Relaxed structures from a DFT study of In on Si's site at the Si core of the basal 30° Shockley partial in SiC (P63mc)

They can include metastable forms and reference structures, such as a clean host or a free molecule. Learned potentials proposed many of the starting structures, and made any amorphous part.

The defect in the dipole's cell (C448InSi447, charge +1), relaxed in r2SCAN:
896
Lattice="19.1785 -20.1684 -0.681 18.2296 20.1684 0.7312 0 0 12.3107" pbc="T T T"
C 20.719 -0.31 0.028
Si 11.868 0.265 0.048
Si 17.145 0.312 0.038
Si 20.813 -2.201 0.142
C 15.397 -0.33 0.091
C 17.271 -17.956 0.186
Si 20.837 -17.333 0.191
C 20.887 -15.443 0.245
C 20.894 -5.352 0.244
Si 19.102 -4.729 0.231
C 19.05 -2.832 0.164
C 24.404 -2.79 0.212
Si 15.489 -2.218 0.196
Si 26.19 -2.179 0.212
C 15.554 -15.431 0.282
Si 19.116 -14.808 0.256
C 19.141 -12.913 0.288
C 24.501 -12.93 0.311
Si 15.589 -12.283 0.323
Si 20.926 -12.291 0.289
C 15.592 -10.401 0.324
C 20.931 -10.399 0.3
Si 17.37 -9.77 0.301
Si 22.713 -9.767 0.32
C 17.361 -7.878 0.284
C 22.703 -7.864 0.314
Si 15.582 -7.259 0.299
Si 20.917 -7.246 0.283
C 15.561 -5.374 0.273
Si 13.781 -4.754 0.313
Si 24.467 -4.701 0.281
C 13.741 -2.862 0.278
Si 10.249 -2.317 0.338
C 13.807 -12.897 0.364
C 10.256 -10.388 0.429
C 26.287 -10.408 0.38
Si 12.037 -9.769 0.376
Si 28.071 -9.773 0.444
C 12.033 -7.89 0.357
Si 10.253 -7.282 0.418
Si 26.279 -7.228 0.388
C 10.249 -5.412 0.422
C 26.268 -5.322 0.357
C 28.065 -7.86 0.468
Si 8.479 -4.783 0.496
C 8.487 -2.906 0.536
C 31.684 -5.367 0.59
Si 29.912 -4.707 0.558
Si 5 -2.221 0.649
Si 8.666 0.248 0.592
C 3.222 -2.845 0.663
Si 31.776 -2.208 0.714
C 5.074 -0.328 0.747
C 30.054 -2.862 0.773
C 31.856 -0.292 0.832
Si 3.326 0.312 0.774
Si 35.423 0.32 0.831
Si 30.143 0.416 0.887
C 3.425 2.201 0.87
Si 7.05 2.786 0.936
C 8.848 2.114 0.989
C 30.221 2.283 1.036
Si 33.747 2.849 0.955
C 7.09 4.683 0.993
Si 5.304 5.335 0.961
Si 7.112 7.856 1.037
Si 10.698 5.294 1.121
Si 32.026 5.387 1.068
C 10.691 7.208 1.121
Si 28.503 2.963 1.156
C 28.479 4.812 1.173
C 26.708 7.3 1.238
Si 12.473 7.85 1.204
Si 28.486 7.913 1.176
C 12.465 9.75 1.212
Si 24.925 10.404 1.231
C 24.929 12.282 1.225
Si 12.477 12.914 1.241
C 24.994 2.273 1.338
C 12.498 4.682 1.259
C 23.18 4.759 1.332
Si 16.076 5.349 1.33
Si 26.703 5.43 1.252
C 16.053 7.244 1.285
C 21.383 7.267 1.314
Si 17.827 7.876 1.306
Si 23.15 7.903 1.29
C 17.819 9.764 1.293
C 23.149 9.779 1.269
Si 14.25 10.385 1.259
Si 19.596 10.4 1.294
C 14.257 12.284 1.278
C 19.605 12.292 1.3
Si 17.829 12.914 1.307
Si 23.158 12.911 1.271
C 17.856 14.804 1.336
C 23.175 14.792 1.3
Si 16.084 15.436 1.333
Si 21.411 15.431 1.335
C 14.342 2.189 1.426
C 19.707 2.216 1.438
Si 12.524 2.785 1.355
Si 17.915 2.838 1.433
Si 23.207 2.878 1.388
C 17.866 4.726 1.363
Si 21.398 5.379 1.35
C 16.137 17.333 1.394
Si 17.926 17.962 1.411
Si 19.806 0.322 1.546
Si 25.093 0.394 1.483
C 18.002 19.859 1.491
C 18.061 -0.321 1.582
C 23.376 -0.29 1.555
Si 14.452 0.299 1.604
C 19.932 -17.959 1.716
Si 18.171 -17.327 1.734
C 16.392 -2.845 1.735
C 21.72 -2.819 1.707
Si 18.146 -2.21 1.691
Si 23.487 -2.187 1.708
C 12.664 -0.351 1.696
C 18.216 -15.438 1.789
Si 16.451 -14.801 1.821
Si 21.794 -14.817 1.794
C 21.818 -12.918 1.825
Si 18.254 -12.288 1.832
Si 23.606 -12.298 1.847
C 18.259 -10.401 1.838
Si 20.039 -9.769 1.836
C 14.693 -7.879 1.847
C 20.028 -7.872 1.823
Si 18.246 -7.252 1.816
C 18.223 -5.364 1.781
C 23.575 -5.338 1.819
Si 16.439 -4.738 1.794
Si 21.776 -4.72 1.778
C 27.198 -2.746 1.817
Si 12.827 -2.233 1.809
C 16.471 -12.91 1.853
Si 12.926 -12.268 1.914
C 12.926 -10.395 1.907
C 23.608 -10.401 1.865
Si 14.703 -9.768 1.866
Si 25.392 -9.769 1.91
C 25.383 -7.859 1.917
Si 12.913 -7.263 1.884
Si 23.594 -7.238 1.858
C 12.893 -5.378 1.868
Si 11.113 -4.756 1.945
Si 27.187 -4.685 1.896
Si 9.363 -9.769 1.977
C 9.362 -7.897 1.963
Si 7.589 -7.273 2.023
Si 28.962 -7.238 2.028
C 7.598 -5.4 2.046
C 28.968 -5.338 2.047
C 11.067 -2.831 1.952
Si 5.839 -4.749 2.105
Si 7.666 -2.259 2.117
Si 29.051 -2.197 2.145
Si 32.589 -4.724 2.152
C 5.877 -2.856 2.162
C 32.671 -2.823 2.239
Si 2.351 -2.209 2.212
C 7.827 -0.368 2.196
Si 34.451 -2.204 2.269
C 2.42 -0.314 2.29
Si 0.669 0.318 2.311
Si 6.026 0.287 2.276
C 29.164 -0.267 2.368
C 34.518 -0.304 2.358
Si 32.763 0.335 2.385
C 6.126 2.173 2.443
Si 4.345 2.818 2.427
C 32.848 2.225 2.492
C 4.394 4.711 2.484
Si 9.781 2.725 2.619
Si 31.112 2.891 2.569
C 9.792 4.643 2.624
C 31.129 4.767 2.617
Si 8.001 5.306 2.557
C 8.008 7.218 2.581
Si 9.793 7.845 2.649
C 27.593 2.339 2.716
Si 29.374 5.426 2.697
C 29.375 7.297 2.705
C 9.787 9.751 2.675
Si 11.57 10.388 2.742
Si 27.612 0.539 2.762
C 25.824 4.796 2.812
Si 13.395 5.328 2.8
C 13.376 7.229 2.759
C 24.042 7.285 2.827
Si 15.154 7.865 2.811
Si 25.815 7.911 2.783
C 15.145 9.757 2.806
C 20.486 9.771 2.832
C 25.815 9.78 2.762
Si 16.925 10.393 2.829
Si 22.261 10.406 2.812
C 11.569 12.295 2.766
C 16.934 12.29 2.841
C 22.269 12.292 2.812
Si 15.154 12.912 2.826
Si 20.496 12.916 2.839
C 11.608 2.135 2.897
C 22.354 2.233 2.946
Si 25.82 2.936 2.855
C 15.192 4.712 2.87
C 20.526 4.737 2.901
Si 18.742 5.363 2.895
Si 24.045 5.406 2.856
C 18.721 7.255 2.853
Si 20.491 7.888 2.85
C 15.184 14.805 2.858
C 20.519 14.801 2.869
Si 18.752 15.435 2.884
C 18.799 17.33 2.941
C 17.039 2.206 2.982
Si 15.238 2.824 2.954
Si 20.569 2.851 2.964
C 15.405 -0.334 3.135
C 20.703 -0.311 3.103
C 26.039 -0.267 3.076
Si 17.149 0.311 3.095
Si 22.444 0.34 3.067
C 19.044 -2.834 3.244
Si 20.805 -2.202 3.222
C 17.272 -17.955 3.264
Si 20.839 -17.333 3.267
C 20.889 -15.443 3.322
Si 19.117 -14.808 3.333
C 15.561 -5.375 3.347
C 20.89 -5.355 3.322
Si 19.099 -4.73 3.31
C 13.741 -2.866 3.334
C 24.439 -2.795 3.272
Si 15.489 -2.222 3.26
Si 26.229 -2.172 3.3
Si 11.793 0.256 3.297
C 15.555 -15.43 3.359
C 13.808 -12.896 3.442
C 19.141 -12.913 3.365
C 24.499 -12.928 3.388
Si 15.589 -12.282 3.4
Si 20.926 -12.291 3.366
C 15.592 -10.4 3.399
C 20.93 -10.4 3.377
Si 17.37 -9.77 3.378
Si 22.713 -9.769 3.398
C 12.033 -7.89 3.434
C 17.361 -7.878 3.36
C 22.701 -7.867 3.392
Si 15.582 -7.259 3.376
Si 20.915 -7.248 3.361
C 26.275 -5.311 3.431
Si 13.781 -4.756 3.385
Si 24.471 -4.705 3.356
C 10.256 -10.387 3.507
C 26.286 -10.411 3.458
Si 12.037 -9.769 3.452
Si 28.07 -9.778 3.524
C 28.063 -7.867 3.548
Si 10.253 -7.283 3.487
Si 26.281 -7.226 3.464
C 10.248 -5.414 3.493
Si 8.476 -4.789 3.585
Si 29.887 -4.701 3.613
C 8.475 -2.917 3.647
Si 10.229 -2.315 3.599
C 31.669 -5.345 3.665
C 3.224 -2.844 3.734
C 29.925 -2.787 3.701
Si 5.002 -2.221 3.718
Si 31.75 -2.197 3.763
C 5.084 -0.327 3.79
Si 3.331 0.311 3.831
Si 8.594 0.262 3.841
C 31.835 -0.291 3.905
Si 35.424 0.323 3.907
C 3.429 2.201 3.945
Si 30.105 0.38 3.998
Si 7.037 2.801 4.021
Si 33.748 2.851 4.034
Si 5.3 5.34 4.04
C 8.813 2.137 4.085
C 30.201 2.258 4.102
C 7.082 4.692 4.073
Si 32.026 5.388 4.147
Si 7.111 7.854 4.115
C 10.22 -0.506 4.16
C 28.481 4.808 4.246
Si 10.7 5.294 4.195
C 10.691 7.208 4.197
Si 28.482 2.951 4.254
C 12.504 4.686 4.33
Si 26.706 5.427 4.331
C 26.708 7.299 4.315
Si 12.473 7.85 4.281
Si 28.486 7.913 4.253
C 12.465 9.75 4.291
C 23.15 9.778 4.346
Si 14.248 10.389 4.337
Si 24.925 10.404 4.308
C 24.93 12.283 4.301
Si 12.47 12.922 4.319
Si 23.159 12.911 4.346
C 24.987 2.26 4.414
Si 12.537 2.795 4.427
C 17.864 4.725 4.442
C 23.179 4.757 4.41
Si 16.074 5.348 4.409
Si 21.398 5.378 4.428
C 16.052 7.244 4.362
C 21.383 7.267 4.391
Si 17.826 7.877 4.384
Si 23.151 7.902 4.367
C 17.819 9.765 4.371
Si 19.596 10.4 4.372
C 14.252 12.291 4.356
C 19.605 12.292 4.378
Si 17.829 12.914 4.385
C 17.857 14.804 4.415
C 23.176 14.793 4.373
Si 16.087 15.437 4.411
Si 21.412 15.432 4.41
C 14.359 2.191 4.498
C 19.703 2.216 4.517
Si 17.912 2.836 4.512
Si 23.209 2.873 4.466
C 16.149 17.333 4.476
Si 17.933 17.962 4.493
C 23.346 -0.295 4.613
Si 19.794 0.321 4.625
Si 25.07 0.37 4.564
C 18.003 19.859 4.569
C 18.042 -0.32 4.662
Si 14.537 0.298 4.666
C 19.936 -17.96 4.793
Si 18.173 -17.328 4.811
C 16.378 -2.842 4.813
C 21.725 -2.824 4.776
Si 18.136 -2.21 4.768
Si 23.494 -2.188 4.774
C 12.848 -0.367 4.753
C 18.218 -15.438 4.867
Si 16.452 -14.8 4.898
Si 21.791 -14.813 4.872
C 16.471 -12.909 4.93
C 21.816 -12.916 4.903
Si 18.254 -12.288 4.91
Si 23.606 -12.299 4.926
C 18.258 -10.401 4.916
C 23.607 -10.402 4.944
Si 14.708 -9.773 4.944
Si 20.038 -9.77 4.914
C 14.705 -7.891 4.924
C 20.026 -7.874 4.9
Si 18.244 -7.253 4.893
Si 23.593 -7.24 4.934
C 12.927 -5.417 4.945
C 18.218 -5.364 4.859
C 23.575 -5.341 4.892
Si 16.433 -4.737 4.872
Si 21.776 -4.723 4.853
C 27.188 -2.741 4.902
Si 12.873 -2.26 4.883
Si 12.926 -12.265 4.99
C 12.927 -10.391 4.984
Si 25.392 -9.769 4.987
C 9.365 -7.889 5.042
C 25.383 -7.857 4.992
Si 12.93 -7.283 4.961
Si 11.153 -4.836 5.019
Si 27.184 -4.678 4.979
C 11.167 -3.007 5.021
Si 9.365 -9.766 5.055
Si 7.588 -7.275 5.102
Si 28.962 -7.236 5.103
C 7.591 -5.404 5.126
C 28.969 -5.327 5.116
Si 5.829 -4.755 5.183
Si 32.584 -4.725 5.227
C 5.845 -2.87 5.242
Si 7.603 -2.251 5.199
Si 29.018 -2.159 5.21
C 32.641 -2.824 5.291
Si 2.361 -2.209 5.29
Si 34.441 -2.204 5.334
C 7.615 -0.358 5.296
C 2.44 -0.314 5.366
C 34.519 -0.305 5.426
Si 0.678 0.318 5.387
Si 5.929 0.303 5.367
C 29.144 -0.253 5.486
Si 32.769 0.334 5.458
C 6.101 2.187 5.523
Si 4.334 2.83 5.507
C 32.848 2.224 5.564
Si 31.106 2.876 5.64
C 4.388 4.718 5.562
Si 8.003 5.306 5.634
Si 9.8 2.738 5.687
C 9.798 4.65 5.701
C 31.128 4.76 5.688
C 8.008 7.217 5.659
Si 9.794 7.843 5.727
C 27.585 2.376 5.789
Si 29.376 5.429 5.769
C 13.375 7.226 5.838
C 29.377 7.3 5.779
C 9.788 9.748 5.752
C 25.816 9.782 5.839
Si 11.569 10.388 5.819
C 11.568 12.298 5.843
C 10.245 -0.515 5.902
Si 25.829 2.938 5.92
C 25.82 4.801 5.888
Si 13.393 5.324 5.881
Si 24.046 5.407 5.933
C 18.722 7.255 5.93
C 24.042 7.287 5.904
Si 15.153 7.864 5.888
Si 20.492 7.887 5.928
Si 25.815 7.912 5.86
C 15.144 9.757 5.882
C 20.487 9.771 5.909
Si 16.925 10.394 5.906
Si 22.261 10.406 5.89
C 16.933 12.29 5.918
C 22.27 12.293 5.89
Si 15.153 12.914 5.904
Si 20.497 12.916 5.916
C 15.18 14.808 5.933
C 20.522 14.802 5.946
C 11.639 2.153 5.957
C 22.356 2.23 6.024
Si 15.235 2.823 6.035
Si 20.572 2.85 6.041
C 15.19 4.711 5.951
C 20.528 4.736 5.979
Si 18.743 5.362 5.972
Si 18.755 15.436 5.962
C 18.809 17.331 6.018
C 25.943 -0.289 6.085
Si 22.443 0.335 6.138
Si 27.58 0.555 6.144
C 17.036 2.206 6.064
C 15.397 -0.33 6.247
C 20.702 -0.313 6.179
Si 11.869 0.265 6.204
Si 17.146 0.312 6.194
C 17.272 -17.955 6.338
Si 20.837 -17.333 6.347
C 19.042 -2.835 6.316
C 24.421 -2.806 6.345
Si 20.803 -2.205 6.292
C 15.555 -15.43 6.435
C 20.887 -15.443 6.401
Si 19.116 -14.808 6.412
C 19.14 -12.914 6.444
Si 20.926 -12.292 6.444
C 17.361 -7.878 6.439
Si 20.914 -7.249 6.437
C 15.561 -5.374 6.428
C 20.889 -5.357 6.396
Si 19.099 -4.731 6.385
Si 24.465 -4.709 6.431
C 13.741 -2.862 6.433
Si 15.489 -2.219 6.352
Si 26.202 -2.158 6.366
C 13.808 -12.894 6.517
C 24.5 -12.931 6.466
Si 15.589 -12.282 6.478
C 15.593 -10.4 6.479
C 20.93 -10.401 6.456
C 26.286 -10.413 6.534
Si 12.037 -9.768 6.532
Si 17.37 -9.77 6.456
Si 22.712 -9.769 6.475
C 12.033 -7.889 6.512
C 22.7 -7.868 6.468
Si 15.582 -7.259 6.454
Si 26.28 -7.227 6.54
C 26.272 -5.311 6.506
Si 13.78 -4.754 6.468
Si 10.25 -2.317 6.494
C 10.257 -10.387 6.584
Si 28.069 -9.779 6.599
C 28.062 -7.869 6.62
Si 10.253 -7.282 6.574
C 10.249 -5.412 6.578
C 31.673 -5.35 6.743
Si 8.479 -4.783 6.652
Si 29.891 -4.707 6.682
C 8.487 -2.906 6.691
C 29.934 -2.8 6.711
Si 8.666 0.248 6.748
C 3.223 -2.845 6.819
Si 5 -2.221 6.805
Si 31.759 -2.201 6.832
C 5.074 -0.328 6.903
Si 3.326 0.312 6.93
C 31.876 -0.297 6.976
Si 35.424 0.322 6.981
C 3.425 2.201 7.026
Si 30.148 0.351 7.055
C 8.848 2.114 7.144
Si 7.05 2.785 7.092
Si 33.748 2.85 7.108
C 7.09 4.682 7.149
Si 5.303 5.335 7.117
C 30.205 2.251 7.174
Si 32.026 5.39 7.219
Si 7.112 7.853 7.192
Si 28.487 2.979 7.305
C 28.49 4.83 7.323
Si 10.698 5.294 7.276
C 10.691 7.208 7.277
Si 28.487 7.913 7.33
C 12.498 4.682 7.414
Si 26.71 5.429 7.404
C 16.053 7.244 7.439
C 26.708 7.301 7.392
Si 12.473 7.85 7.359
Si 23.151 7.901 7.445
C 12.465 9.75 7.367
C 17.819 9.764 7.447
C 23.15 9.778 7.424
Si 14.248 10.388 7.415
Si 19.596 10.4 7.449
Si 24.925 10.404 7.386
C 14.254 12.289 7.433
C 24.929 12.282 7.38
Si 12.472 12.92 7.398
Si 23.159 12.911 7.426
C 24.997 2.253 7.49
Si 12.524 2.785 7.511
Si 23.218 2.869 7.542
C 17.866 4.725 7.519
C 23.182 4.754 7.487
Si 16.076 5.349 7.485
Si 21.4 5.376 7.505
C 21.384 7.265 7.469
Si 17.827 7.876 7.461
C 19.605 12.292 7.454
Si 17.829 12.914 7.461
C 17.857 14.804 7.49
C 23.176 14.792 7.456
Si 16.087 15.436 7.487
Si 21.412 15.431 7.491
C 16.148 17.334 7.541
Si 25.065 0.355 7.625
C 14.342 2.189 7.582
C 19.707 2.215 7.595
Si 17.916 2.837 7.59
Si 17.932 17.962 7.563
C 18.003 19.859 7.642
C 18.062 -0.322 7.74
C 23.34 -0.3 7.703
Si 19.807 0.32 7.705
C 21.709 -2.826 7.847
Si 18.146 -2.211 7.846
Si 23.473 -2.194 7.842
Si 14.453 0.299 7.76
C 19.931 -17.96 7.871
Si 18.17 -17.329 7.889
C 18.216 -15.439 7.945
Si 21.793 -14.817 7.949
C 18.223 -5.364 7.937
Si 16.439 -4.739 7.95
Si 21.772 -4.725 7.928
C 16.391 -2.846 7.891
C 12.665 -0.352 7.852
Si 16.45 -14.802 7.975
C 16.471 -12.91 8.008
C 21.817 -12.919 7.981
Si 18.253 -12.289 7.987
Si 23.606 -12.299 8.003
C 18.259 -10.401 7.994
C 23.606 -10.403 8.021
Si 14.704 -9.767 8.022
Si 20.038 -9.769 7.992
C 14.694 -7.878 8.002
C 20.028 -7.873 7.979
Si 12.913 -7.263 8.039
Si 18.246 -7.253 7.972
Si 23.593 -7.242 8.01
C 12.894 -5.378 8.024
C 23.57 -5.345 7.967
C 27.196 -2.731 7.969
Si 12.828 -2.233 7.965
Si 12.927 -12.266 8.068
C 12.928 -10.393 8.062
Si 9.364 -9.77 8.132
Si 25.391 -9.772 8.062
C 9.362 -7.897 8.119
C 25.38 -7.864 8.064
Si 11.113 -4.756 8.1
Si 27.187 -4.677 8.051
C 11.067 -2.831 8.107
Si 7.589 -7.273 8.179
Si 28.961 -7.241 8.175
C 7.598 -5.4 8.201
C 28.967 -5.344 8.179
Si 5.839 -4.749 8.26
Si 32.591 -4.728 8.306
C 5.877 -2.856 8.318
Si 7.666 -2.258 8.273
Si 29.071 -2.188 8.258
C 32.672 -2.828 8.353
Si 2.35 -2.209 8.368
Si 34.452 -2.205 8.404
C 7.827 -0.368 8.351
C 2.419 -0.314 8.445
Si 6.026 0.287 8.431
C 34.528 -0.306 8.508
Si 0.667 0.318 8.466
Si 32.776 0.329 8.541
Si 27.642 0.54 8.528
C 29.279 -0.296 8.597
C 6.125 2.173 8.598
C 32.853 2.224 8.639
Si 4.345 2.818 8.582
C 4.394 4.711 8.64
Si 31.114 2.89 8.702
Si 8.001 5.306 8.712
C 8.008 7.217 8.737
Si 9.781 2.725 8.775
C 9.792 4.643 8.78
C 31.133 4.77 8.76
Si 29.378 5.433 8.847
Si 9.793 7.845 8.805
C 9.787 9.75 8.83
C 27.623 2.367 8.871
C 13.376 7.228 8.914
C 29.377 7.303 8.861
Si 25.816 7.911 8.937
C 25.815 9.78 8.917
Si 11.57 10.386 8.896
C 11.57 12.293 8.92
Si 25.853 2.928 8.991
C 15.192 4.712 9.025
C 25.829 4.795 8.963
Si 13.395 5.327 8.955
Si 24.051 5.403 9.008
C 18.722 7.255 9.008
C 24.043 7.284 8.982
Si 15.154 7.864 8.965
Si 20.491 7.887 9.005
C 15.146 9.755 8.959
C 20.486 9.771 8.987
Si 16.926 10.393 8.984
Si 22.261 10.405 8.967
C 16.935 12.289 8.995
C 22.269 12.291 8.967
Si 15.156 12.911 8.982
Si 20.496 12.916 8.994
C 15.186 14.803 9.009
C 20.519 14.801 9.024
Si 18.752 15.435 9.04
C 11.608 2.135 9.053
C 17.039 2.205 9.138
C 22.36 2.23 9.102
Si 15.238 2.824 9.11
Si 20.574 2.849 9.119
C 20.528 4.736 9.056
Si 18.743 5.362 9.05
C 18.798 17.33 9.096
C 26.058 -0.255 9.188
Si 22.454 0.337 9.224
C 15.406 -0.334 9.292
C 20.71 -0.312 9.268
Si 17.15 0.311 9.252
C 17.271 -17.957 9.419
Si 20.838 -17.334 9.422
C 19.047 -2.834 9.399
C 24.396 -2.797 9.394
Si 15.49 -2.222 9.417
Si 20.809 -2.204 9.374
Si 26.177 -2.163 9.425
C 15.554 -15.431 9.514
C 20.888 -15.444 9.478
Si 19.116 -14.809 9.489
C 19.14 -12.914 9.521
C 24.499 -12.927 9.544
Si 20.926 -12.292 9.521
C 20.93 -10.4 9.533
Si 17.37 -9.77 9.533
C 17.361 -7.878 9.516
C 22.703 -7.866 9.548
Si 15.582 -7.259 9.532
Si 20.916 -7.247 9.516
C 15.562 -5.375 9.503
C 20.892 -5.355 9.478
Si 13.782 -4.756 9.541
Si 19.101 -4.73 9.465
Si 24.465 -4.704 9.499
C 13.742 -2.866 9.49
Si 11.793 0.256 9.452
C 13.807 -12.896 9.596
Si 15.588 -12.282 9.555
C 15.593 -10.4 9.554
C 26.287 -10.41 9.612
Si 12.037 -9.769 9.608
Si 22.713 -9.768 9.554
C 12.033 -7.89 9.59
Si 10.253 -7.283 9.642
Si 26.278 -7.233 9.61
C 10.248 -5.415 9.648
C 26.264 -5.333 9.565
C 30.047 -2.897 9.64
C 10.257 -10.387 9.663
Si 28.071 -9.774 9.679
C 28.065 -7.862 9.701
Si 8.476 -4.789 9.741
Si 29.915 -4.733 9.733
C 31.691 -5.378 9.819
C 8.475 -2.917 9.802
Si 10.229 -2.315 9.754
C 3.222 -2.844 9.89
Si 5.001 -2.221 9.874
Si 31.765 -2.213 9.887
C 5.082 -0.327 9.946
Si 3.329 0.311 9.987
Si 8.594 0.262 9.997
C 31.876 -0.299 10.066
Si 35.424 0.319 10.064
Si 30.16 0.398 10.114
C 3.428 2.201 10.1
C 8.813 2.137 10.241
C 30.233 2.282 10.238
Si 7.036 2.801 10.177
Si 33.747 2.849 10.186
C 7.082 4.692 10.228
Si 5.3 5.34 10.195
C 10.219 -0.506 10.315
Si 32.026 5.388 10.297
Si 7.111 7.855 10.27
Si 28.508 2.96 10.367
C 28.487 4.817 10.403
Si 10.7 5.294 10.351
C 10.691 7.208 10.353
Si 12.473 7.849 10.437
Si 28.487 7.913 10.41
C 12.466 9.75 10.446
C 12.504 4.686 10.485
Si 26.71 5.428 10.48
C 16.053 7.243 10.517
C 21.384 7.266 10.546
C 26.709 7.3 10.47
Si 17.827 7.876 10.539
Si 23.151 7.903 10.521
C 17.819 9.764 10.526
C 23.15 9.779 10.501
Si 14.251 10.383 10.492
Si 19.596 10.4 10.527
Si 24.925 10.404 10.463
C 14.26 12.28 10.511
C 19.605 12.292 10.533
C 24.93 12.283 10.457
Si 12.481 12.908 10.475
Si 17.829 12.914 10.54
Si 23.159 12.911 10.501
C 23.175 14.793 10.529
C 25.002 2.273 10.564
Si 12.537 2.795 10.582
Si 23.217 2.875 10.616
C 17.865 4.724 10.597
C 23.182 4.757 10.564
Si 16.075 5.347 10.563
Si 21.4 5.378 10.582
C 17.856 14.803 10.569
Si 16.085 15.435 10.566
Si 21.411 15.432 10.566
C 16.138 17.332 10.625
Si 17.926 17.961 10.646
Si 25.119 0.392 10.679
C 14.358 2.191 10.653
C 19.706 2.215 10.673
Si 17.913 2.836 10.668
C 18.003 19.858 10.725
C 18.046 -0.32 10.82
C 23.392 -0.292 10.785
Si 14.537 0.298 10.822
Si 19.8 0.321 10.784
C 19.934 -17.961 10.949
C 21.728 -2.819 10.932
Si 18.141 -2.209 10.925
Si 23.499 -2.191 10.925
C 12.848 -0.367 10.908
Si 18.171 -17.329 10.967
C 18.216 -15.439 11.023
Si 21.79 -14.813 11.028
Si 18.245 -7.252 11.05
C 18.22 -5.363 11.015
C 23.578 -5.335 11.048
Si 16.434 -4.737 11.028
Si 21.78 -4.72 11.008
C 16.382 -2.842 10.969
C 26.949 -2.817 11.004
Si 12.873 -2.26 11.038
Si 16.451 -14.802 11.053
C 16.471 -12.91 11.086
C 21.816 -12.916 11.059
Si 12.926 -12.268 11.147
Si 18.254 -12.288 11.065
Si 23.606 -12.298 11.081
C 12.927 -10.394 11.14
C 18.259 -10.401 11.071
C 23.608 -10.401 11.099
Si 14.708 -9.774 11.099
Si 20.038 -9.769 11.07
Si 25.392 -9.768 11.142
C 14.705 -7.892 11.08
C 20.028 -7.872 11.057
C 25.384 -7.857 11.146
Si 12.93 -7.283 11.117
Si 23.597 -7.236 11.089
C 12.927 -5.417 11.101
Si 27.142 -4.688 11.116
Si 9.365 -9.766 11.21
C 9.365 -7.889 11.197
Si 11.153 -4.836 11.174
C 11.167 -3.007 11.177
Si 7.588 -7.275 11.258
Si 28.964 -7.218 11.258
C 7.59 -5.404 11.281
C 28.969 -5.302 11.268
Si 5.829 -4.755 11.339
In 28.986 -2.179 11.346
Si 32.584 -4.733 11.383
C 5.844 -2.87 11.397
C 32.634 -2.831 11.449
Si 7.602 -2.251 11.354
Si 2.357 -2.209 11.446
Si 34.433 -2.208 11.49
C 7.615 -0.358 11.451
C 2.438 -0.314 11.522
Si 0.676 0.316 11.544
Si 5.929 0.303 11.522
C 34.524 -0.308 11.592
C 29.221 -0.052 11.641
Si 32.774 0.326 11.617
C 6.101 2.187 11.678
C 32.852 2.221 11.723
Si 4.334 2.83 11.662
C 4.388 4.719 11.718
Si 9.8 2.739 11.842
Si 31.117 2.888 11.785
C 31.131 4.766 11.845
Si 8.003 5.307 11.789
C 8.008 7.218 11.815
Si 27.623 0.602 11.936
C 27.581 2.39 11.944
C 9.797 4.65 11.856
Si 29.376 5.427 11.925
C 29.375 7.297 11.94
Si 9.793 7.844 11.883
C 9.787 9.749 11.908
C 25.818 4.811 12.043
Si 13.393 5.324 12.036
C 13.375 7.226 11.993
Si 15.154 7.862 12.044
Si 25.815 7.912 12.014
C 15.146 9.753 12.039
C 25.816 9.782 11.995
Si 11.568 10.389 11.975
Si 22.261 10.406 12.045
C 11.568 12.296 11.999
C 22.27 12.293 12.045
C 10.244 -0.515 12.057
C 11.638 2.153 12.112
Si 25.817 2.958 12.076
C 15.19 4.712 12.106
C 20.529 4.737 12.133
Si 18.743 5.362 12.127
Si 24.043 5.413 12.086
C 18.722 7.255 12.085
C 24.041 7.29 12.059
Si 20.491 7.888 12.082
C 20.487 9.771 12.064
Si 16.926 10.392 12.062
C 16.935 12.288 12.074
Si 15.156 12.91 12.06
Si 20.496 12.916 12.072
C 15.184 14.804 12.089
C 20.52 14.802 12.101
Si 18.753 15.435 12.118
C 17.036 2.206 12.219
C 22.363 2.232 12.177
Si 15.234 2.823 12.19
Si 20.574 2.85 12.196
C 18.802 17.33 12.174
C 26.071 -0.252 12.314
Si 22.465 0.34 12.297
